Relaxed structures: Pmc21 ScAlN2(010) [wurtzite (10-10)] on P-421m AgYTe2(100)

6 cells of ScAlN2(010) on 3 of AgYTe2(100), with [201] along [01-1]; the film is strained by +3.1% and −2.4% in the plane and −0.4% along its normal. The learned potential PET-MAD placed the film on the substrate, for up to three pairs of terminations. DFT then relaxed up to 6 Å on each side of the interface, with the rest of the substrate held and the rest of the film rigid, and the same atoms of each slab alone.

The interface (21 Ag, 48 Al, 96 N, 48 Sc, 42 Te and 21 Y atoms), relaxed in r2SCAN+rVV10:
276
Lattice="4.6337 7.1244 0 -9.2674 7.1244 0 0 0 61.44" pbc="T T F"
Te -1.112 2.335 6.869
Te -5.745 9.46 6.869
Te -1.112 9.46 6.869
Y -3.44 3.375 8.461
Y 1.193 3.375 8.461
Y -3.44 10.5 8.461
Ag -0.832 0.658 8.988
Ag -5.466 7.782 8.988
Ag -0.832 7.782 8.988
Te -5.755 5.102 9.803
Te -1.122 5.102 9.803
Te -5.755 12.227 9.803
Te -7.971 8.648 10.762
Te -3.337 8.648 10.762
Te 1.296 8.648 10.762
Ag -4.678 3.663 12.12
Ag -0.044 3.663 12.12
Y -5.608 7.074 12.118
Y -0.974 7.074 12.118
Y 3.659 7.074 12.118
Ag -4.678 10.788 12.12
Te -3.31 5.682 13.547
Te 1.324 5.682 13.547
Te -3.31 12.807 13.547
Te -1.324 2.12 14.225
Te -5.958 9.245 14.225
Te -1.324 9.245 14.225
Ag 0 0 15.667
Y -3.696 3.562 15.667
Y 0.937 3.562 15.667
Ag -4.634 7.124 15.667
Ag 0 7.124 15.667
Y -3.696 10.687 15.667
Te -5.958 5.004 17.109
Te -1.324 5.004 17.109
Te -5.958 12.129 17.109
Te -7.944 8.566 17.787
Te -3.31 8.566 17.787
Te 1.324 8.566 17.787
Ag -4.634 3.562 19.229
Ag 0 3.562 19.229
Y -5.571 7.124 19.229
Y -0.937 7.124 19.229
Y 3.696 7.124 19.229
Ag -4.634 10.687 19.229
Te -3.31 5.682 20.671
Te 1.324 5.682 20.671
Te -3.31 12.807 20.671
Te -1.324 2.12 21.349
Te -5.958 9.245 21.349
Te -1.324 9.245 21.349
Ag 0 0 22.791
Y -3.696 3.562 22.791
Y 0.937 3.562 22.791
Ag -4.634 7.124 22.791
Ag 0 7.124 22.791
Y -3.696 10.687 22.791
Te -5.958 5.004 24.233
Te -1.324 5.004 24.233
Te -5.958 12.129 24.233
Te -7.944 8.566 24.911
Te -3.31 8.566 24.911
Te 1.324 8.566 24.911
Ag -3.961 11.115 26.013
Ag -0.144 3.441 26.16
Y -5.708 7.076 26.291
Y 3.654 7.072 26.435
Ag 0.008 10.66 26.401
Y -0.847 7.083 26.462
Te 1.421 5.32 27.56
Te -3.426 5.82 27.681
Te -3.301 12.927 28.033
Te -0.944 2.231 28.545
Te -1.044 9.272 28.673
Ag 1.265 7.804 28.77
Y -3.277 3.717 29.681
Te -5.255 9.267 30.409
Ag -8.537 7.844 30.464
Te -1.14 5.6 30.72
Te 2.521 6.385 30.855
Y 1.179 3.619 30.966
Y -4.189 12.021 30.989
Ag -3.413 7.308 31.203
Te -5.755 5.347 31.282
N 1.667 3.463 33.138
Sc -6.97 8.489 33.115
Sc 0.741 6.475 33.201
Sc 3.845 7.595 33.166
Sc -3.893 9.555 33.241
N -4.428 11.706 33.168
Sc -2.261 5.07 33.307
N -5.988 5.761 33.342
Sc -0.655 10.545 33.331
N -1.37 2.419 33.352
N -2.977 7.087 33.435
N 0.105 8.45 33.444
Al -6.2 11.666 34.066
Al 0.02 3.394 34.176
Al -3.139 12.755 34.158
N -0.525 5.224 34.327
N 2.507 6.363 34.262
Al -4.646 6.832 34.253
N -8.299 7.457 34.266
Al -1.579 8.046 34.288
N -5.31 8.617 34.304
Al 1.633 9.316 34.262
N -3.658 3.968 34.362
N -2.229 9.824 34.359
N 0.219 2.772 35.939
N -6.009 11.079 35.863
N -2.934 12.239 35.94
N -4.493 6.296 36.018
N -1.376 7.496 36.049
Al -8.495 8.092 36.036
N 1.763 8.695 36.018
Al -3.878 4.528 36.123
Al -0.756 5.729 36.115
Al 2.334 6.903 36.06
Al -5.454 9.283 36.055
Al -2.36 10.459 36.104
Sc 1.571 3.855 37.029
N -2.164 4.718 37.011
N 0.947 5.912 37.009
N 4.032 7.094 36.988
N -6.82 8.291 36.997
N -3.769 9.475 37.002
N -0.654 10.646 37.007
Sc -4.655 12.151 37.023
Sc -1.5 2.669 37.053
Sc -6.224 6.226 37.058
Sc -3.12 7.418 37.073
Sc 0.02 8.603 37.064
Sc -2.32 5.036 39.107
Sc 0.77 6.224 39.107
Sc 3.859 7.411 39.107
Sc -6.953 8.599 39.107
Sc -3.864 9.786 39.107
Sc -0.775 10.973 39.107
N -1.413 2.35 39.153
N 1.676 3.537 39.153
N -6.047 5.912 39.153
N -2.958 7.1 39.153
N 0.131 8.287 39.153
N -4.502 11.849 39.153
Al -0.015 3.344 40.08
Al -4.649 6.906 40.08
Al -1.559 8.093 40.08
Al 1.53 9.28 40.08
Al -6.193 11.655 40.08
Al -3.104 12.843 40.08
N -3.688 3.94 40.199
N -0.599 5.127 40.199
N 2.49 6.315 40.199
N -8.322 7.502 40.199
N -5.233 8.69 40.199
N -2.144 9.877 40.199
N 0.173 2.752 41.842
N -4.46 6.315 41.842
N -1.371 7.502 41.842
N 1.718 8.69 41.842
N -6.005 11.064 41.842
N -2.916 12.252 41.842
Al -3.876 4.531 41.962
Al -0.787 5.718 41.962
Al 2.302 6.906 41.962
Al -8.51 8.093 41.962
Al -5.421 9.28 41.962
Al -2.332 10.468 41.962
Sc -1.548 2.662 42.934
Sc 1.542 3.849 42.934
N -2.186 4.724 42.889
N 0.904 5.911 42.889
Sc -6.181 6.224 42.934
N 3.993 7.099 42.889
Sc -3.092 7.411 42.934
N -6.819 8.286 42.889
Sc -0.003 8.599 42.934
N -3.73 9.473 42.889
N -0.641 10.661 42.889
Sc -4.637 12.161 42.934
N -1.413 2.35 45.048
N 1.676 3.537 45.048
Sc -2.32 5.036 45.002
N -6.047 5.912 45.048
Sc 0.77 6.224 45.002
N -2.958 7.1 45.048
Sc 3.859 7.411 45.002
N 0.131 8.287 45.048
Sc -6.953 8.599 45.002
Sc -3.864 9.786 45.002
Sc -0.775 10.973 45.002
N -4.502 11.849 45.048
Al -0.015 3.344 45.975
Al -4.649 6.906 45.975
Al -1.559 8.093 45.975
Al 1.53 9.28 45.975
Al -6.193 11.655 45.975
Al -3.104 12.843 45.975
N -3.688 3.94 46.094
N -0.599 5.127 46.094
N 2.49 6.315 46.094
N -8.322 7.502 46.094
N -5.233 8.69 46.094
N -2.144 9.877 46.094
N 0.173 2.752 47.737
N -4.46 6.315 47.737
N -1.371 7.502 47.737
N 1.718 8.69 47.737
N -6.005 11.064 47.737
N -2.916 12.252 47.737
Al -3.876 4.531 47.856
Al -0.787 5.718 47.856
Al 2.302 6.906 47.856
Al -8.51 8.093 47.856
Al -5.421 9.28 47.856
Al -2.332 10.468 47.856
Sc -1.548 2.662 48.829
Sc 1.542 3.849 48.829
N -2.186 4.724 48.784
N 0.904 5.911 48.784
Sc -6.181 6.224 48.829
N 3.993 7.099 48.784
Sc -3.092 7.411 48.829
N -6.819 8.286 48.784
Sc -0.003 8.599 48.829
N -3.73 9.473 48.784
N -0.641 10.661 48.784
Sc -4.637 12.161 48.829
N -1.41 2.347 50.936
N 1.679 3.534 50.936
Sc -2.32 5.034 50.89
N -6.044 5.909 50.936
Sc 0.769 6.221 50.89
N -2.954 7.097 50.936
Sc 3.858 7.409 50.89
N 0.135 8.284 50.936
Sc -6.954 8.596 50.89
Sc -3.865 9.784 50.89
Sc -0.776 10.971 50.89
N -4.499 11.846 50.936
Al -0.015 3.34 51.839
Al -4.649 6.902 51.839
Al -1.559 8.09 51.839
Al 1.53 9.277 51.839
Al -6.193 11.652 51.839
Al -3.104 12.839 51.839
N -3.685 3.931 51.958
N -0.596 5.119 51.958
N 2.494 6.306 51.958
N -8.318 7.493 51.958
N -5.229 8.681 51.958
N -2.14 9.868 51.958
N 0.185 2.736 53.62
N -4.448 6.299 53.62
N -1.359 7.486 53.62
N 1.73 8.673 53.62
N -5.993 11.048 53.62
N -2.904 12.236 53.62
Al -3.858 4.473 53.764
Al -0.769 5.66 53.764
Al 2.32 6.848 53.764
Al -8.492 8.035 53.764
Al -5.403 9.222 53.764
Al -2.313 10.41 53.764
Sc -1.554 2.697 54.619
Sc 1.536 3.885 54.619
N -2.151 4.637 54.597
N 0.938 5.824 54.597
Sc -6.187 6.26 54.619
N 4.027 7.012 54.597
Sc -3.098 7.447 54.619
N -6.785 8.199 54.597
Sc -0.009 8.634 54.619
N -3.696 9.387 54.597
N -0.607 10.574 54.597
Sc -4.643 12.197 54.619

The strained slab of Pmc21 ScAlN2(010) [wurtzite (10-10)] alone (48 Al, 96 N and 48 Sc atoms), relaxed in r2SCAN+rVV10:
192
Lattice="4.6337 7.1244 0 -9.2674 7.1244 0 0 0 34.56" pbc="T T F"
Sc -2.323 5.081 6.608
Sc 0.764 6.273 6.607
Sc 3.853 7.46 6.608
Sc -6.957 8.644 6.608
Sc -3.87 9.835 6.607
Sc -0.78 11.021 6.608
N -1.38 2.275 6.653
N 1.711 3.458 6.652
N -6.014 5.836 6.653
N -2.923 7.02 6.652
N 0.165 8.211 6.653
N -4.469 11.774 6.653
Al 0.001 3.306 7.481
Al -4.633 6.868 7.481
Al -1.546 8.056 7.481
Al 1.543 9.244 7.482
Al -6.18 11.618 7.481
Al -3.09 12.806 7.481
N -3.683 3.948 7.621
N -0.592 5.136 7.62
N 2.495 6.324 7.619
N -8.317 7.511 7.62
N -5.226 8.698 7.62
N -2.139 9.885 7.619
N 0.173 2.766 9.288
N -4.461 6.328 9.288
N -1.372 7.516 9.287
N 1.717 8.703 9.288
N -6.006 11.078 9.287
N -2.917 12.265 9.288
Al -3.878 4.549 9.406
Al -0.788 5.736 9.405
Al 2.301 6.923 9.405
Al -8.511 8.111 9.406
Al -5.422 9.298 9.405
Al -2.333 10.486 9.405
N -2.179 4.735 10.311
N 0.91 5.923 10.311
N 3.999 7.11 10.311
N -6.813 8.298 10.311
N -3.724 9.485 10.311
N -0.635 10.672 10.311
Sc -1.55 2.674 10.356
Sc 1.54 3.861 10.356
Sc -6.184 6.236 10.356
Sc -3.094 7.424 10.356
Sc -0.005 8.611 10.356
Sc -4.639 12.173 10.356
Sc -2.319 5.05 12.418
Sc 0.77 6.237 12.418
Sc 3.859 7.425 12.418
Sc -6.953 8.612 12.418
Sc -3.864 9.8 12.418
Sc -0.775 10.987 12.418
N -1.413 2.364 12.464
N 1.676 3.551 12.464
N -6.047 5.926 12.464
N -2.957 7.113 12.464
N 0.132 8.301 12.464
N -4.502 11.863 12.464
Al -0.015 3.357 13.391
Al -4.648 6.919 13.391
Al -1.559 8.107 13.391
Al 1.53 9.294 13.391
Al -6.193 11.669 13.391
Al -3.104 12.856 13.391
N -3.688 3.954 13.51
N -0.599 5.141 13.51
N 2.49 6.328 13.51
N -8.322 7.516 13.51
N -5.233 8.703 13.51
N -2.143 9.891 13.51
N 0.173 2.766 15.153
N -4.46 6.328 15.153
N -1.371 7.516 15.153
N 1.718 8.703 15.153
N -6.005 11.078 15.153
N -2.916 12.265 15.153
Al -3.876 4.545 15.272
Al -0.787 5.732 15.272
Al 2.302 6.919 15.272
Al -8.51 8.107 15.272
Al -5.421 9.294 15.272
Al -2.332 10.482 15.272
Sc -1.547 2.675 16.245
Sc 1.542 3.863 16.245
N -2.186 4.738 16.2
N 0.904 5.925 16.2
Sc -6.181 6.237 16.245
N 3.993 7.112 16.2
Sc -3.092 7.425 16.245
N -6.819 8.3 16.2
Sc -0.003 8.612 16.245
N -3.73 9.487 16.2
N -0.641 10.675 16.2
Sc -4.636 12.174 16.245
Sc -2.319 5.05 18.313
Sc 0.77 6.237 18.313
Sc 3.859 7.425 18.313
Sc -6.953 8.612 18.313
Sc -3.864 9.8 18.313
Sc -0.775 10.987 18.313
N -1.413 2.364 18.359
N 1.676 3.551 18.359
N -6.047 5.926 18.359
N -2.957 7.113 18.359
N 0.132 8.301 18.359
N -4.502 11.863 18.359
Al -0.015 3.357 19.286
Al -4.648 6.919 19.286
Al -1.559 8.107 19.286
Al 1.53 9.294 19.286
Al -6.193 11.669 19.286
Al -3.104 12.856 19.286
N -3.688 3.954 19.405
N -0.599 5.141 19.405
N 2.49 6.328 19.405
N -8.322 7.516 19.405
N -5.233 8.703 19.405
N -2.143 9.891 19.405
N 0.173 2.766 21.048
N -4.46 6.328 21.048
N -1.371 7.516 21.048
N 1.718 8.703 21.048
N -6.005 11.078 21.048
N -2.916 12.265 21.048
Al -3.876 4.545 21.167
Al -0.787 5.732 21.167
Al 2.302 6.919 21.167
Al -8.51 8.107 21.167
Al -5.421 9.294 21.167
Al -2.332 10.482 21.167
Sc -1.547 2.675 22.14
Sc 1.542 3.863 22.14
N -2.186 4.738 22.095
N 0.904 5.925 22.095
Sc -6.181 6.237 22.14
N 3.993 7.112 22.095
Sc -3.092 7.425 22.14
N -6.819 8.3 22.095
Sc -0.003 8.612 22.14
N -3.73 9.487 22.095
N -0.641 10.675 22.095
Sc -4.636 12.174 22.14
N -1.41 2.361 24.247
N 1.679 3.548 24.247
Sc -2.32 5.048 24.201
N -6.043 5.923 24.247
Sc 0.769 6.235 24.201
N -2.954 7.11 24.247
Sc 3.858 7.422 24.201
N 0.135 8.298 24.247
Sc -6.954 8.61 24.201
Sc -3.865 9.797 24.201
Sc -0.776 10.985 24.201
N -4.499 11.86 24.247
Al -0.015 3.354 25.15
Al -4.648 6.916 25.15
Al -1.559 8.103 25.15
Al 1.53 9.291 25.15
Al -6.193 11.665 25.15
Al -3.104 12.853 25.15
N -3.684 3.945 25.269
N -0.595 5.132 25.269
N 2.494 6.319 25.269
N -8.318 7.507 25.269
N -5.229 8.694 25.269
N -2.14 9.882 25.269
N 0.186 2.75 26.93
N -4.448 6.312 26.93
N -1.359 7.5 26.93
N 1.73 8.687 26.93
N -5.993 11.062 26.93
N -2.904 12.249 26.93
Al -3.858 4.486 27.075
Al -0.769 5.674 27.075
Al 2.32 6.861 27.075
Al -8.492 8.049 27.075
Al -5.402 9.236 27.075
Al -2.313 10.423 27.075
Sc -1.553 2.711 27.929
Sc 1.536 3.898 27.929
N -2.151 4.651 27.908
N 0.938 5.838 27.908
Sc -6.187 6.273 27.929
N 4.027 7.026 27.908
Sc -3.098 7.461 27.929
N -6.785 8.213 27.908
Sc -0.009 8.648 27.929
N -3.696 9.4 27.908
N -0.606 10.588 27.908
Sc -4.643 12.21 27.929
